Relaxed point defects in CuGeAsS (R3m)

Each is one defect in a periodic cell, named by the atoms that it adds and removes. Nearby atoms may have rearranged, and its site needn't be the most stable one. Unless it was free, the lattice is the bulk crystal's, which may come from another functional.

One As vacancy (As11Cu12Ge12S12, charge -3), loosely relaxed in r2SCAN:
47
Lattice="-7.6857 2.2187 -6.2703 -1.9214 -7.7654 -6.2703 -9.6071 1.1093 6.2703" pbc="T T T"
Ge -7.76 -6.152 -9.681
Ge -9.209 -3.641 -9.674
As -11.487 -4.432 -8.729
Cu -9.582 -1.085 -6.38
Cu -15.394 -4.413 -6.327
Cu -11.552 -4.428 -6.339
Cu -7.672 -4.428 -5.904
S -9.612 -5.536 -5.756
S -13.466 -5.536 -5.711
S -5.748 -5.542 -5.744
S -15.325 -2.199 -5.722
S -11.497 -2.209 -5.716
S -7.672 -2.204 -5.738
S -9.602 1.116 -5.716
Ge -9.643 -5.565 -3.501
Ge -5.741 -5.563 -3.489
Ge -13.52 -5.536 -3.468
Ge -15.727 -2.427 -3.464
Ge -11.575 -2.245 -3.486
Ge -7.691 -2.187 -3.483
Ge -3.788 -2.189 -3.467
Ge -13.504 1.084 -3.494
Ge -9.625 1.1 -3.475
As -1.927 -3.459 -2.491
As -7.662 0.037 -2.457
As -3.961 0.062 -2.497
As -7.691 -6.658 -2.439
As -13.504 -3.298 -2.436
As -9.611 -3.334 -2.43
As -5.745 -3.316 -2.438
As -15.375 -0.064 -2.439
As -11.555 -0.009 -2.429
Cu -11.509 -6.642 -0.105
Cu -7.698 -0.004 -0.065
Cu -3.813 0.008 -0.115
Cu -9.592 -3.367 -0.044
Cu -13.391 -3.328 -0.023
Cu -5.733 -3.315 -0.027
Cu -15.343 0.048 -0.025
Cu -11.513 0.004 -0.023
S -5.75 -1.086 0.544
S -11.5 -4.468 0.601
S -13.447 -1.107 0.564
S -9.602 -1.13 0.562
S -15.386 2.26 0.594
Ge -9.633 -1.172 2.806
As -9.656 1.086 3.815

One Ge vacancy (As12Cu12Ge11S12, charge -4), loosely relaxed in r2SCAN:
47
Lattice="-7.6857 2.2187 -6.2703 -1.9214 -7.7654 -6.2703 -9.6071 1.1093 6.2703" pbc="T T T"
Ge -9.643 -3.367 -9.75
As -7.671 -4.429 -8.667
As -11.589 -4.418 -8.649
Cu -15.354 -4.432 -6.467
Cu -11.483 -4.48 -6.263
Cu -7.727 -4.479 -6.292
Cu -13.406 -1.092 -6.264
Cu -9.585 -1.11 -6.275
S -9.601 -5.556 -5.834
S -13.476 -5.525 -5.688
S -5.748 -5.514 -5.71
S -15.351 -2.205 -5.748
S -11.512 -2.234 -5.664
S -7.653 -2.24 -5.716
S -9.592 1.114 -5.661
Ge -5.884 -5.596 -3.457
Ge -7.787 -2.3 -3.462
Ge -15.35 -2.209 -3.525
Ge -3.857 -2.229 -3.452
Ge -5.812 1.099 -3.478
Ge -13.376 -5.602 -3.439
Ge -11.392 -2.311 -3.416
Ge -9.627 1.095 -3.412
Ge -13.456 1.267 -3.415
As -7.98 -6.44 -2.556
As -9.564 -3.685 -2.545
As -13.423 -3.326 -2.429
As -5.77 -3.331 -2.407
As -1.912 -3.349 -2.408
As -7.696 -0.065 -2.381
As -15.352 0.017 -2.425
As -11.562 -0.024 -2.416
As -3.853 0.017 -2.409
Cu -9.596 -3.312 -0.187
Cu -13.412 -3.326 -0.021
Cu -15.352 0.015 -0.017
Cu -11.483 0.02 -0.032
Cu -7.686 0.038 0.007
Cu -3.827 0.015 -0.004
S -11.503 -4.459 0.559
S -13.427 -1.101 0.587
S -9.596 -1.143 0.588
S -5.758 -1.1 0.608
S -15.374 2.241 0.56
Ge -9.615 -1.024 2.834
As -9.402 1.223 3.729
Cu -9.632 1.089 6.085

One interstitial S atom (As12Cu12Ge12S13, charge -2), loosely relaxed in r2SCAN:
49
Lattice="-7.6857 2.2187 -6.2703 -1.9214 -7.7654 -6.2703 -9.6071 1.1093 6.2703" pbc="T T T"
Ge -9.562 -3.319 -9.793
As -11.482 -4.386 -8.78
As -7.657 -4.476 -8.712
Cu -15.439 -4.396 -6.473
Cu -11.541 -4.398 -6.452
Cu -7.65 -4.477 -6.328
Cu -5.735 -1.183 -6.278
Cu -9.595 -1.129 -6.319
S -13.554 -5.509 -5.933
Cu -7.634 2.118 -5.933
S -5.737 -5.597 -5.794
S -9.618 -5.524 -5.843
S -15.419 -2.232 -5.776
S -7.689 -2.253 -5.728
S -11.535 -2.197 -5.719
S -9.639 1.076 -5.662
Ge -12.618 -5.143 -3.948
Ge -5.827 -5.67 -3.551
Ge -10.091 -5.438 -3.63
Ge -15.347 -2.319 -3.553
Ge -7.719 -2.275 -3.502
Ge -3.953 -2.308 -3.511
Ge -11.54 -2.042 -3.483
Ge -5.793 1.025 -3.414
Ge -13.575 1.123 -3.423
Ge -9.642 1.113 -3.447
As -7.899 -6.574 -2.578
As -5.815 -3.452 -2.46
As -13.367 -3.277 -2.504
As -9.67 -3.289 -2.453
As -1.946 -3.317 -2.448
As -15.385 -0.178 -2.42
As -7.752 -0.055 -2.406
As -11.586 0.111 -2.384
As -4.109 -0.244 -2.268
Cu -13.412 -3.382 -0.093
Cu -5.787 -3.373 -0.052
Cu -9.627 -3.291 -0.061
Cu -11.531 0.005 -0.013
Cu -7.71 0.016 -0.027
Cu -3.95 -0.079 0.141
S -11.505 -4.487 0.519
S -13.427 -1.175 0.533
S -5.861 -1.182 0.627
S -9.63 -1.094 0.591
S -15.281 2.123 0.658
Ge -9.543 -1.168 2.835
S -11.385 1.132 3.916
As -8.879 0.679 4.278

One interstitial As atom (As13Cu12Ge12S12, charge +1), loosely relaxed in r2SCAN:
49
Lattice="-7.6857 2.2187 -6.2703 -1.9214 -7.7654 -6.2703 -9.6071 1.1093 6.2703" pbc="T T T"
Ge -9.536 -3.295 -9.671
As -11.448 -4.422 -8.638
As -7.615 -4.408 -8.603
Cu -19.094 -4.379 -6.279
Cu -11.438 -4.415 -6.256
Cu -15.3 -4.371 -6.232
Cu -7.582 -4.401 -6.175
Cu -9.715 -1.003 -6.232
Cu -5.936 -0.934 -6.24
Cu -3.734 -4.571 -6.143
S -5.354 -3.057 -6.076
S -13.386 -5.456 -5.699
S -9.527 -5.495 -5.667
S -11.531 -2.21 -5.712
S -9.483 1.177 -5.738
S -5.739 -5.777 -5.626
S -15.326 -2.185 -5.631
S -7.894 -2.112 -5.622
Ge -13.384 -5.533 -3.473
Ge -11.457 -2.209 -3.489
Ge -13.395 1.176 -3.493
Ge -9.515 1.164 -3.527
Ge -9.534 -5.505 -3.449
Ge -5.698 -5.545 -3.413
Ge -15.302 -2.188 -3.396
Ge -7.655 -2.169 -3.409
Ge -3.71 -2.164 -3.369
Ge -5.693 1.139 -3.41
As -11.427 0.058 -2.51
As -7.621 -6.618 -2.353
As -13.342 -3.342 -2.403
As -9.55 -3.293 -2.354
As -5.689 -3.287 -2.411
As -15.315 0.093 -2.422
As -7.633 0.059 -2.37
As -1.815 -3.293 -2.329
As -3.759 0.05 -2.339
Cu -11.119 0.245 -0.187
Cu -9.523 -3.292 0.033
Cu -5.746 -3.324 -0.014
Cu -3.801 -0.152 0.028
Cu -7.598 0.075 0.014
S -11.411 -4.426 0.631
S -9.485 -1.086 0.571
S -5.752 -1.123 0.557
As -13.008 -0.991 0.557
S -15.29 2.291 0.626
Ge -9.549 -1.06 2.798
As -9.529 1.155 3.874

One interstitial As atom (As13Cu12Ge12S12, charge +3), relaxed in r2SCAN:
49
Lattice="-7.6857 2.2187 -6.2703 -1.9214 -7.7654 -6.2703 -9.6071 1.1093 6.2703" pbc="T T T"
Ge -9.661 -3.321 -9.753
As -7.717 -4.456 -8.758
As -11.529 -4.457 -8.65
As -5.744 -3.32 -6.718
Cu -7.763 -4.479 -6.265
Cu -15.34 -4.424 -6.27
Cu -11.53 -4.433 -6.273
Cu -9.72 -1.037 -6.27
Cu -13.456 -1.096 -6.245
S -15.365 -2.214 -5.76
S -9.636 -5.554 -5.696
S -13.45 -5.528 -5.724
S -11.548 -2.223 -5.727
S -9.555 1.131 -5.707
S -5.76 -5.714 -5.643
S -7.814 -2.135 -5.642
Ge -15.371 -2.221 -3.553
Ge -13.445 -5.596 -3.509
Ge -9.618 -5.553 -3.469
Ge -11.495 -2.206 -3.511
Ge -13.418 1.134 -3.508
Ge -9.62 1.103 -3.475
Ge -5.783 1.059 -3.483
Ge -5.78 -5.571 -3.382
Ge -7.716 -2.214 -3.378
Ge -3.852 -2.224 -3.397
As -13.414 -3.354 -2.506
As -15.372 0.039 -2.507
As -7.709 -6.668 -2.384
As -9.63 -3.343 -2.384
As -5.775 -3.332 -2.38
As -1.916 -3.333 -2.403
As -11.529 -0.001 -2.425
As -7.704 0.017 -2.378
As -3.843 0.005 -2.408
Cu -11.499 -6.648 -0.014
Cu -13.35 -3.418 -0.031
Cu -9.58 -3.309 0.004
Cu -3.825 -0.15 -0.009
Cu -7.688 0.009 -0.002
Cu -15.387 0.123 -0.035
Cu -11.399 0.073 -0.036
S -5.782 -1.103 0.548
S -11.468 -4.451 0.559
S -9.591 -1.117 0.551
S -13.326 -1.05 0.614
S -15.345 2.27 0.559
Ge -9.645 -1.08 2.767
As -9.605 1.112 3.871

One interstitial As atom (As13Cu12Ge12S12, charge -1), loosely relaxed in r2SCAN:
49
Lattice="-7.6857 2.2187 -6.2703 -1.9214 -7.7654 -6.2703 -9.6071 1.1093 6.2703" pbc="T T T"
Ge -9.571 -3.412 -9.688
As -11.59 -4.444 -8.657
As -7.505 -4.425 -8.737
S -9.272 -4.511 -6.696
Cu -15.482 -4.362 -6.258
Cu -7.115 -4.11 -6.34
Cu -11.97 -4.323 -6.246
Cu -9.574 -1.176 -6.25
Cu -7.777 2.148 -6.187
S -15.309 -2.148 -5.91
S -5.635 -5.585 -5.733
S -11.569 -2.178 -5.69
S -7.52 -1.998 -5.67
S -9.663 1.039 -5.648
As -10.358 -5.987 -5.533
Ge -15.312 -2.233 -3.685
Ge -5.766 -5.581 -3.513
Ge -11.52 -2.264 -3.476
Ge -3.794 -2.276 -3.496
Ge -7.644 -2.205 -3.468
Ge -13.444 1.115 -3.468
Ge -13.463 -5.608 -3.432
Ge -9.657 -5.611 -3.364
Ge -9.647 1.08 -3.429
Ge -5.757 1.081 -3.431
As -13.437 -3.346 -2.45
As -7.644 -6.666 -2.376
As -1.904 -3.391 -2.366
As -9.578 -3.334 -2.419
As -5.72 -3.343 -2.439
As -3.842 -0.069 -2.391
As -15.327 -0.039 -2.445
As -11.543 -0.043 -2.388
As -7.693 -0.019 -2.364
Cu -13.349 -3.333 -0.052
Cu -5.698 -3.246 -0.076
Cu -9.644 -3.45 -0.04
Cu -7.74 -0.315 -0.002
Cu -11.514 -0.021 -0.006
Cu -3.82 -0.018 -0.018
Cu -15.187 0.112 -0.046
S -11.527 -4.514 0.614
S -9.724 -1.29 0.614
S -13.409 -1.146 0.553
S -5.736 -1.093 0.573
S -11.792 2.153 0.619
S -15.419 2.27 0.608
Ge -9.618 -1.163 2.838
As -9.645 1.036 3.983

One interstitial As atom (As13Cu12Ge12S12, charge -3), loosely relaxed in r2SCAN:
49
Lattice="-7.6857 2.2187 -6.2703 -1.9214 -7.7654 -6.2703 -9.6071 1.1093 6.2703" pbc="T T T"
Ge -9.663 -3.259 -9.709
As -7.767 -4.47 -8.692
As -11.566 -4.436 -8.727
As -9.32 -1.269 -8.263
Cu -11.384 -4.333 -6.366
Cu -15.312 -4.408 -6.322
Cu -7.598 -4.393 -6.302
Cu -13.449 -1.112 -6.177
S -13.314 -5.397 -5.923
Cu -9.478 -1.127 -5.879
S -9.52 -5.501 -5.753
S -9.486 1.168 -5.752
S -15.369 -2.22 -5.658
S -11.472 -2.168 -5.679
S -5.681 -5.409 -5.614
S -7.518 -2.217 -5.62
Ge -9.669 -5.586 -3.518
Ge -9.591 1.118 -3.547
Ge -5.854 -5.536 -3.417
Ge -15.447 -2.273 -3.434
Ge -11.64 -2.296 -3.444
Ge -7.732 -2.302 -3.421
Ge -5.742 1.048 -3.446
Ge -13.54 1.054 -3.437
As -13.569 -3.582 -2.584
As -15.606 0.015 -2.575
As -11.462 0.024 -2.571
As -7.7 -0.029 -2.459
As -7.73 -6.684 -2.426
As -9.664 -3.36 -2.424
Ge -3.798 -2.18 -2.369
As -5.922 -3.411 -2.289
As -3.86 0.361 -1.997
Cu -11.092 0.235 -0.33
Cu -13.385 -3.35 -0.235
Cu -15.36 0.086 -0.221
Cu -11.397 -6.58 -0.132
S -13.433 -1.088 -0.071
Cu -7.506 0.064 -0.099
Cu -9.558 -3.312 -0.045
S -9.388 -1.082 0.34
Cu -3.77 0.113 0.392
S -11.493 -4.371 0.556
S -5.678 -1.089 0.598
S -15.289 2.234 0.555
As -12.356 -0.527 1.78
Ge -9.946 -1.177 2.558
Ge -11.755 1.875 2.552
As -9.702 1.04 3.728

One interstitial As atom (As13Cu12Ge12S12, charge +2, atomic moments summing to 0.6 μB), loosely relaxed in r2SCAN:
49
Lattice="-7.6857 2.2187 -6.2703 -1.9214 -7.7654 -6.2703 -9.6071 1.1093 6.2703" pbc="T T T"
Ge -9.65 -3.332 -9.755
As -11.532 -4.457 -8.662
As -7.728 -4.461 -8.716
As -5.767 -3.325 -6.536
Cu -15.341 -4.418 -6.27
Cu -11.517 -4.424 -6.284
Cu -9.759 -1.016 -6.316
Cu -7.788 -4.499 -6.216
S -5.787 -5.776 -5.658
S -9.654 -5.574 -5.68
S -13.434 -5.502 -5.724
S -15.363 -2.216 -5.714
S -11.564 -2.223 -5.737
S -7.897 -2.125 -5.657
S -9.554 1.138 -5.714
Ge -13.444 -5.571 -3.509
Ge -9.622 -5.553 -3.452
Ge -15.377 -2.223 -3.487
Ge -11.508 -2.212 -3.518
Ge -13.433 1.128 -3.518
Ge -9.621 1.104 -3.489
Ge -5.787 1.076 -3.481
Ge -5.786 -5.588 -3.414
Ge -7.734 -2.214 -3.409
Ge -3.826 -2.211 -3.449
As -13.41 -3.347 -2.472
As -15.363 0.041 -2.468
As -7.705 -6.673 -2.385
As -9.634 -3.335 -2.383
As -5.77 -3.331 -2.446
As -1.919 -3.329 -2.423
As -11.525 0.004 -2.44
As -7.706 0.012 -2.392
As -3.841 0 -2.422
Cu -11.343 0.105 -0.055
Cu -11.496 -6.645 -0.019
Cu -13.351 -3.398 0.008
Cu -9.573 -3.316 0.002
Cu -5.779 -3.335 -0.038
Cu -3.83 -0.177 -0.044
Cu -7.663 0 -0.017
Cu -15.377 0.124 0.012
S -9.558 -1.119 0.548
S -5.781 -1.134 0.534
S -11.47 -4.448 0.557
S -13.233 -0.987 0.587
S -15.346 2.274 0.562
Ge -9.622 -1.094 2.766
As -9.614 1.106 3.87

One interstitial Ge atom (As12Cu12Ge13S12, charge +2), relaxed in r2SCAN:
49
Lattice="-7.6857 2.2187 -6.2703 -1.9214 -7.7654 -6.2703 -9.6071 1.1093 6.2703" pbc="T T T"
Ge -9.601 -3.363 -9.814
As -11.531 -4.418 -8.707
As -7.697 -4.441 -8.689
Cu -11.5 -4.513 -6.323
Cu -15.368 -4.445 -6.298
Cu -7.679 -4.435 -6.306
Cu -9.504 -1.172 -6.273
Cu -13.554 -1.166 -6.241
S -13.443 -5.528 -5.763
S -9.578 -5.531 -5.733
S -5.75 -5.481 -5.733
S -15.423 -2.247 -5.703
S -7.626 -2.238 -5.734
S -9.522 1.16 -5.667
S -11.53 -2.321 -5.649
Ge -13.432 -5.515 -3.55
Ge -3.845 -2.222 -3.574
Ge -9.626 -5.554 -3.508
Ge -5.795 -5.581 -3.511
Ge -15.39 -2.227 -3.48
Ge -7.735 -2.221 -3.511
Ge -5.793 1.135 -3.541
Ge -11.547 -2.228 -3.403
Ge -13.472 1.106 -3.398
Ge -9.609 1.11 -3.421
As -1.877 -3.351 -2.523
As -5.806 -3.348 -2.488
As -3.842 0.048 -2.525
As -7.707 -6.644 -2.402
As -13.473 -3.339 -2.406
As -9.613 -3.347 -2.407
As -15.396 -0.01 -2.404
As -11.53 0.003 -2.386
As -7.671 -0.007 -2.43
Ge -3.847 -2.215 -0.585
Cu -11.45 -6.606 -0.076
Cu -13.421 -3.32 -0.022
Cu -9.61 -3.322 -0.031
Cu -15.347 0.014 -0.019
Cu -11.513 0.016 0.002
Cu -7.748 0.055 -0.043
Cu -3.845 0.126 -0.007
S -11.525 -4.429 0.511
S -13.432 -1.101 0.489
S -9.602 -1.111 0.507
S -15.368 2.217 0.511
S -5.855 -1.051 0.625
Ge -9.574 -1.103 2.721
As -9.621 1.107 3.812

S in place of one Cu atom (As12Cu11Ge12S13, charge +1), loosely relaxed in r2SCAN:
48
Lattice="-7.6857 2.2187 -6.2703 -1.9214 -7.7654 -6.2703 -9.6071 1.1093 6.2703" pbc="T T T"
Ge -9.59 -3.295 -9.81
As -7.672 -4.425 -8.756
As -11.53 -4.396 -8.718
Cu -7.626 -4.412 -6.382
Cu -15.302 -4.378 -6.343
Cu -11.505 -4.436 -6.304
Cu -9.594 -1.243 -6.299
S -9.561 -5.52 -5.855
S -13.443 -5.526 -5.755
S -5.738 -5.513 -5.757
S -15.319 -2.175 -5.753
S -7.635 -2.221 -5.758
S -11.538 -2.243 -5.706
S -8.209 1.929 -5.665
S -9.973 0.887 -5.55
Ge -9.61 -5.54 -3.633
Ge -13.418 -5.544 -3.515
Ge -5.773 -5.533 -3.528
Ge -15.363 -2.205 -3.534
Ge -11.54 -2.227 -3.469
Ge -7.683 -2.227 -3.529
Ge -3.843 -2.215 -3.479
Ge -13.469 1.112 -3.471
Ge -5.736 1.118 -3.543
Ge -9.71 1.055 -3.284
As -7.695 -6.621 -2.479
As -9.586 -3.341 -2.474
As -7.653 -0.016 -2.451
As -13.461 -3.327 -2.431
As -5.76 -3.319 -2.431
As -1.901 -3.303 -2.432
As -15.381 0.001 -2.427
As -3.817 0.014 -2.438
As -11.627 -0.049 -2.302
Cu -9.527 -3.265 -0.062
Cu -13.402 -3.309 -0.007
Cu -5.707 -3.299 -0.038
Cu -15.325 0.029 -0.003
Cu -7.659 0.02 -0.038
Cu -3.934 0.062 -0.032
Cu -11.503 0.013 0.097
S -11.455 -4.277 0.515
S -9.578 -1.089 0.528
S -15.206 2.206 0.509
S -13.437 -1.106 0.572
S -5.783 -1.108 0.562
Ge -9.593 -1.067 2.767
As -9.534 1.165 3.806

As in place of one Cu atom (As13Cu11Ge12S12, charge +2), relaxed in r2SCAN:
48
Lattice="-7.6857 2.2187 -6.2703 -1.9214 -7.7654 -6.2703 -9.6071 1.1093 6.2703" pbc="T T T"
Ge -9.616 -3.334 -9.719
As -11.545 -4.44 -8.697
As -7.679 -4.43 -8.681
Cu -15.266 -4.384 -6.304
Cu -11.497 -4.444 -6.294
Cu -7.667 -4.421 -6.281
Cu -9.631 -1.194 -6.282
As -7.706 2.191 -6.195
S -13.41 -5.554 -5.711
S -9.588 -5.536 -5.732
S -5.755 -5.536 -5.734
S -11.559 -2.252 -5.729
S -15.353 -2.198 -5.725
S -7.68 -2.204 -5.736
S -9.877 0.971 -5.68
Ge -13.528 -5.503 -3.499
Ge -9.532 -5.502 -3.517
Ge -5.773 -5.538 -3.51
Ge -15.378 -2.219 -3.505
Ge -11.539 -2.217 -3.511
Ge -7.687 -2.221 -3.512
Ge -3.865 -2.228 -3.5
Ge -13.462 1.113 -3.513
Ge -9.657 1.083 -3.44
Ge -5.776 1.108 -3.446
As -7.664 -6.659 -2.421
As -13.451 -3.307 -2.42
As -9.605 -3.302 -2.428
As -5.773 -3.327 -2.414
As -1.943 -3.336 -2.405
As -15.358 -0.008 -2.423
As -11.561 -0.009 -2.391
As -7.699 -0.007 -2.42
As -3.865 -0.011 -2.406
Cu -13.46 -3.306 -0.024
Cu -9.517 -3.256 -0.041
Cu -5.747 -3.323 -0.021
Cu -15.354 -0.031 -0.029
Cu -11.534 0.007 -0.002
Cu -7.684 0.026 -0.018
Cu -3.947 0.038 -0.015
S -5.814 -1.122 0.54
S -11.484 -4.233 0.555
S -13.445 -1.11 0.552
S -9.608 -1.066 0.558
S -15.156 2.146 0.56
Ge -9.613 -1.193 2.769
As -9.596 1.119 3.716

As in place of one Cu atom (As13Cu11Ge12S12, charge +1, atomic moments summing to 0.6 μB), relaxed in r2SCAN:
48
Lattice="-7.6857 2.2187 -6.2703 -1.9214 -7.7654 -6.2703 -9.6071 1.1093 6.2703" pbc="T T T"
As -9.645 -5.572 -11.933
Ge -9.608 -3.288 -9.721
As -11.54 -4.432 -8.71
As -7.677 -4.428 -8.694
Cu -15.264 -4.375 -6.358
Cu -11.51 -4.461 -6.313
Cu -7.662 -4.426 -6.305
Cu -9.632 -1.22 -6.307
S -9.587 -5.534 -5.764
S -13.43 -5.553 -5.742
S -5.753 -5.538 -5.744
S -11.563 -2.263 -5.735
S -15.357 -2.198 -5.738
S -7.676 -2.214 -5.745
S -9.898 0.939 -5.681
Ge -13.457 -5.539 -3.518
Ge -9.602 -5.535 -3.542
Ge -5.773 -5.537 -3.521
Ge -15.376 -2.215 -3.517
Ge -11.545 -2.221 -3.514
Ge -7.687 -2.227 -3.522
Ge -3.868 -2.226 -3.499
Ge -13.469 1.104 -3.513
Ge -9.669 1.077 -3.446
Ge -5.733 1.095 -3.449
As -7.681 -6.648 -2.465
As -9.603 -3.318 -2.458
As -13.456 -3.322 -2.443
As -5.775 -3.33 -2.422
As -1.924 -3.288 -2.414
As -15.372 -0.003 -2.431
As -11.577 -0.021 -2.391
As -7.689 -0.009 -2.442
As -3.813 -0.014 -2.406
Cu -13.463 -3.303 -0.05
Cu -9.516 -3.25 -0.077
Cu -5.748 -3.321 -0.027
Cu -15.355 -0.024 -0.036
Cu -11.534 0.001 -0.007
Cu -7.694 0.029 -0.047
Cu -3.946 0.034 -0.026
S -9.605 -1.073 0.535
S -5.82 -1.117 0.535
S -11.479 -4.208 0.564
S -13.451 -1.112 0.551
S -15.143 2.153 0.566
Ge -9.605 -1.113 2.759
As -9.594 1.123 3.811

Cu in place of one S atom (As12Cu13Ge12S11, charge -1), loosely relaxed in r2SCAN:
48
Lattice="-7.6857 2.2187 -6.2703 -1.9214 -7.7654 -6.2703 -9.6071 1.1093 6.2703" pbc="T T T"
Ge -9.609 -3.318 -9.709
As -11.415 -4.459 -8.555
As -7.726 -4.463 -8.625
Cu -9.66 -5.583 -6.765
Cu -15.424 -4.418 -6.342
Cu -7.544 -4.36 -6.26
Cu -13.435 -1.098 -6.264
Cu -9.584 -1.053 -6.26
Cu -3.868 -4.431 -6.244
Cu -11.75 -4.296 -6.202
Cu -5.78 -1.131 -6.25
S -13.508 -5.56 -5.701
S -15.346 -2.208 -5.703
S -9.529 1.154 -5.673
S -5.777 -5.569 -5.642
S -11.5 -2.154 -5.629
S -7.711 -2.221 -5.647
Ge -9.646 -5.564 -4.202
Ge -15.354 -2.211 -3.453
Ge -13.417 -5.57 -3.435
Ge -5.784 -5.593 -3.372
Ge -11.51 -2.25 -3.406
Ge -7.738 -2.202 -3.377
Ge -3.868 -2.234 -3.448
Ge -13.47 1.138 -3.407
Ge -9.604 1.115 -3.417
Ge -5.752 1.1 -3.439
As -7.895 -6.565 -2.527
As -9.631 -3.55 -2.528
As -13.428 -3.327 -2.376
As -5.731 -3.301 -2.364
As -1.935 -3.318 -2.381
As -15.361 0.018 -2.38
As -11.549 -0.01 -2.396
As -3.831 -0.012 -2.387
As -7.649 0.122 -2.281
Cu -11.463 -6.622 -0.083
Cu -9.617 -3.4 -0.078
Cu -11.523 -0.006 -0.02
Cu -3.776 -0.006 0.003
Cu -7.668 -0.275 0.066
S -11.551 -4.435 0.602
S -9.64 -1.166 0.567
S -13.456 -1.106 0.597
S -5.688 -1.112 0.641
S -15.375 2.201 0.6
Ge -9.614 -1.083 2.834
As -9.396 1.22 3.736

Cu in place of one S atom (As12Cu13Ge12S11, charge -3), loosely relaxed in r2SCAN:
48
Lattice="-7.6857 2.2187 -6.2703 -1.9214 -7.7654 -6.2703 -9.6071 1.1093 6.2703" pbc="T T T"
Ge -9.64 -3.34 -9.702
As -7.729 -4.456 -8.639
As -11.418 -4.445 -8.453
Cu -9.549 -5.529 -7.001
Cu -15.372 -4.415 -6.383
Cu -7.405 -4.282 -6.307
Cu -13.445 -1.103 -6.261
Cu -9.602 -1.056 -6.259
Cu -5.764 -1.098 -6.261
Cu -11.515 -4.402 -6.027
S -13.486 -5.534 -5.699
S -15.354 -2.21 -5.687
S -7.697 -2.191 -5.658
S -5.737 -5.569 -5.647
S -11.527 -2.152 -5.604
S -9.523 1.156 -5.626
Ge -9.892 -5.723 -4.62
Ge -13.435 -5.6 -3.425
Ge -11.459 -2.283 -3.374
Ge -3.913 -2.256 -3.431
Ge -15.339 -2.204 -3.442
Ge -5.79 1.093 -3.427
Ge -13.475 1.204 -3.378
Ge -5.854 -5.653 -3.338
Ge -7.829 -2.236 -3.348
Ge -9.6 1.114 -3.337
As -8.032 -6.493 -2.541
As -9.643 -3.703 -2.538
As -13.42 -3.334 -2.385
As -5.79 -3.333 -2.369
As -1.962 -3.341 -2.379
As -15.369 0.027 -2.388
As -11.566 -0.016 -2.386
As -3.869 -0.021 -2.381
As -7.638 0.101 -2.183
Cu -11.469 -6.629 -0.105
Cu -9.586 -3.352 -0.12
Cu -13.436 -3.326 0.011
Cu -11.516 0.002 -0.017
Cu -3.782 -0.018 0.012
Cu -7.644 -0.027 0.239
S -11.514 -4.436 0.597
S -9.614 -1.162 0.57
S -13.452 -1.106 0.605
S -15.358 2.229 0.601
S -5.695 -1.137 0.664
Ge -9.652 -1.076 2.842
As -9.341 1.255 3.679

Cu in place of one S atom (As12Cu13Ge12S11, charge -2, atomic moments summing to 0.6 μB), loosely relaxed in r2SCAN:
48
Lattice="-7.6857 2.2187 -6.2703 -1.9214 -7.7654 -6.2703 -9.6071 1.1093 6.2703" pbc="T T T"
Ge -9.635 -3.335 -9.707
As -7.729 -4.461 -8.639
As -11.424 -4.454 -8.492
Cu -9.569 -5.53 -6.95
Cu -15.402 -4.409 -6.37
Cu -3.847 -4.433 -6.252
Cu -7.448 -4.309 -6.291
Cu -13.425 -1.093 -6.256
Cu -9.594 -1.058 -6.256
Cu -5.772 -1.11 -6.254
Cu -11.559 -4.397 -6.049
S -13.494 -5.538 -5.705
S -15.343 -2.2 -5.698
S -5.747 -5.57 -5.63
S -11.508 -2.163 -5.615
S -7.699 -2.202 -5.638
S -9.526 1.152 -5.644
Ge -9.845 -5.689 -4.494
Ge -15.337 -2.205 -3.452
Ge -13.443 -5.579 -3.434
Ge -11.476 -2.269 -3.388
Ge -3.894 -2.247 -3.444
Ge -9.601 1.114 -3.37
Ge -5.784 1.09 -3.433
Ge -13.47 1.178 -3.391
Ge -5.835 -5.619 -3.339
Ge -7.783 -2.235 -3.348
As -7.991 -6.518 -2.555
As -9.637 -3.651 -2.554
As -13.422 -3.33 -2.379
As -5.756 -3.316 -2.357
As -1.952 -3.332 -2.382
As -15.361 0.021 -2.381
As -11.557 -0.014 -2.389
As -3.857 -0.019 -2.386
As -7.651 0.104 -2.215
Cu -11.47 -6.627 -0.099
Cu -9.603 -3.376 -0.11
Cu -11.512 0.001 -0.012
Cu -3.779 -0.015 0.009
Cu -7.661 -0.055 0.226
S -11.53 -4.438 0.596
S -9.615 -1.163 0.567
S -13.449 -1.102 0.598
S -15.369 2.222 0.599
S -5.697 -1.116 0.653
Ge -9.632 -1.097 2.836
As -9.399 1.22 3.694

Cu in place of one As atom (As11Cu13Ge12S12, charge -2), loosely relaxed in r2SCAN:
48
Lattice="-7.6857 2.2187 -6.2703 -1.9214 -7.7654 -6.2703 -9.6071 1.1093 6.2703" pbc="T T T"
Ge -9.49 -3.454 -9.625
As -11.583 -4.424 -8.729
Cu -7.653 -4.425 -8.703
Cu -9.587 -1.076 -6.351
Cu -15.4 -4.404 -6.311
Cu -11.558 -4.425 -6.338
Cu -7.694 -4.446 -6.074
S -9.623 -5.552 -5.801
S -5.763 -5.536 -5.795
S -7.679 -2.227 -5.792
S -13.471 -5.54 -5.723
S -11.498 -2.209 -5.736
S -9.584 1.127 -5.726
S -15.331 -2.203 -5.647
Ge -9.665 -5.581 -3.536
Ge -13.506 -5.536 -3.489
Ge -5.793 -5.543 -3.535
Ge -11.507 -2.234 -3.507
Ge -7.698 -2.245 -3.531
Ge -3.803 -2.201 -3.513
Ge -13.454 1.129 -3.514
Ge -9.609 1.106 -3.496
Ge -15.453 -2.277 -3.358
Ge -5.81 1.269 -3.363
As -1.953 -3.374 -2.464
As -5.748 -3.319 -2.457
As -7.698 -0.054 -2.457
As -3.894 -0.011 -2.471
As -7.708 -6.626 -2.447
As -9.587 -3.369 -2.441
As -13.391 -3.306 -2.427
As -15.325 0.029 -2.436
As -11.531 -0.002 -2.44
Cu -11.482 -6.628 -0.078
Cu -7.695 -0.027 -0.063
Cu -3.805 0.004 -0.089
Cu -9.585 -3.375 -0.033
Cu -13.397 -3.336 -0.026
Cu -5.752 -3.325 -0.034
Cu -15.356 0.044 -0.037
Cu -11.52 0.005 -0.034
S -13.454 -1.11 0.529
S -9.613 -1.133 0.548
S -5.742 -1.088 0.526
S -11.513 -4.451 0.633
S -15.377 2.234 0.626
Ge -9.628 -1.165 2.783
As -9.653 1.082 3.823
